Relaxed surfaces of Sc4Sb3Se (Cmmm)

Miller indices refer to the conventional cell with roughly a = 8.2 Å, b = 11.6 Å, c = 4.1 Å. A slab's termination, or an adsorbate's site, needn't be the most stable one. Unless it was free, the lattice is the bulk crystal's, which may come from another functional.

A (201) slab (12 Sb, 16 Sc and 4 Se atoms), relaxed in r2SCAN:
32
Lattice="8.1787 0 0 0.0139 8.1786 0 0 0 23.6464" pbc="T T F"
Sb 7.168 3.051 7.238
Sb 3.063 7.163 7.238
Sb 7.171 7.159 7.345
Se 3.052 3.047 7.539
Sc 1.024 1.022 7.75
Sc 5.089 1.036 7.653
Sc 1.045 5.087 7.653
Sc 5.101 5.093 7.654
Sc 3.045 3.04 10.307
Sc 7.186 3.035 10.276
Sc 3.047 7.181 10.276
Se 1.017 1.016 10.426
Sb 5.12 5.112 10.443
Sc 7.191 7.179 10.353
Sb 5.112 1.017 10.456
Sb 1.026 5.111 10.456
Sb 3.072 3.067 13.203
Sb 7.167 3.068 13.19
Sb 3.08 7.162 13.19
Se 7.175 7.163 13.22
Sc 1.001 0.999 13.293
Sc 5.147 5.138 13.34
Sc 5.146 0.997 13.371
Sc 1.006 5.144 13.371
Sc 7.169 7.156 15.897
Sc 3.091 3.086 15.993
Sc 7.148 3.091 15.994
Sc 3.103 7.143 15.994
Se 5.141 5.132 16.107
Sb 1.021 1.02 16.301
Sb 5.13 1.016 16.408
Sb 1.024 5.128 16.408

A (010) slab (9 Sb, 12 Sc and 3 Se atoms), relaxed in r2SCAN with the first 8 atoms held:
24
Lattice="4.0903 0 0 0 8.1906 0 0 0 29.3875" pbc="T T F"
Sc 2.045 4.095 13.228
Sc 2.045 0 13.312
Sb 0 2.048 13.27
Sb 0 6.143 13.27
Se 2.045 0 16.159
Sc 0 2.002 16.159
Sb 2.045 4.095 16.159
Sc 0 6.188 16.159
Sb 0 2.068 7.349
Sb 0 6.122 7.349
Sc 2.045 0 7.624
Sc 2.045 4.095 7.731
Sc 0 2.087 10.338
Sc 0 6.103 10.338
Sb 2.045 0 10.431
Se 2.045 4.095 10.415
Sb 0 2.042 19.028
Sb 0 6.149 19.028
Sc 2.045 0 19.053
Sc 2.045 4.095 19.099
Sc 0 2.071 21.803
Sc 0 6.119 21.803
Se 2.045 4.095 21.963
Sb 2.045 0 22.166
